Relaxed structures from a DFT study of these cases:
- the reaction La(CH3COO)* + F* + CH3COOH(g) → La(CH3COO)2* + HF(g) at a top La atom (originally bonded to 9 F) on LaF3(0001)
- the reaction La(CH3COO)2* + F* → La vacancy + LaF(CH3COO)2(g) at a top La atom (originally bonded to 9 F) on LaF3(0001)
- the reaction La* + 3 F* → La vacancy + LaF3(g) at a top La atom (originally bonded to 9 F) on LaF3(0001)
- the reaction La* + 3 F* + 2 CH3COOH(g) → La vacancy + LaF(CH3COO)2(g) + 2 HF(g) at a top La atom (originally bonded to 9 F) on LaF3(0001)
- the etch reaction LaF3(s) + 2 CH3COOH(g) → LaF(CH3COO)2(g) + 2 HF(g) of bulk LaF3 (P-3c1)
- a top La atom (originally bonded to 9 F) carrying 1 CH3COO (the surface has 1 F fewer) on LaF3(0001)
- a top La atom (originally bonded to 9 F) carrying 2 CH3COO (the surface has 2 F fewer) on LaF3(0001)

They can include metastable forms and reference structures, such as a clean host or a free molecule. Learned potentials proposed many of the starting structures, and made any amorphous part.

A molecule (4 C, 1 F, 6 H, 1 La and 4 O atoms), relaxed in r2SCAN+rVV10:
16
pbc="F F F"
La 0.619 0.002 -1.261
F 1.565 0.006 -3.133
O -1.695 -0.772 -1.24
C -2.152 0.411 -1.134
C -3.631 0.631 -1.049
O -1.365 1.41 -1.075
H -4.168 -0.182 -1.53
H -3.91 0.647 0.007
H -3.898 1.594 -1.478
O 1.651 -1.415 0.439
C 2.168 -0.419 1.037
C 3.034 -0.637 2.239
O 1.978 0.766 0.613
H 2.858 0.145 2.975
H 2.867 -1.623 2.664
H 4.078 -0.561 1.926
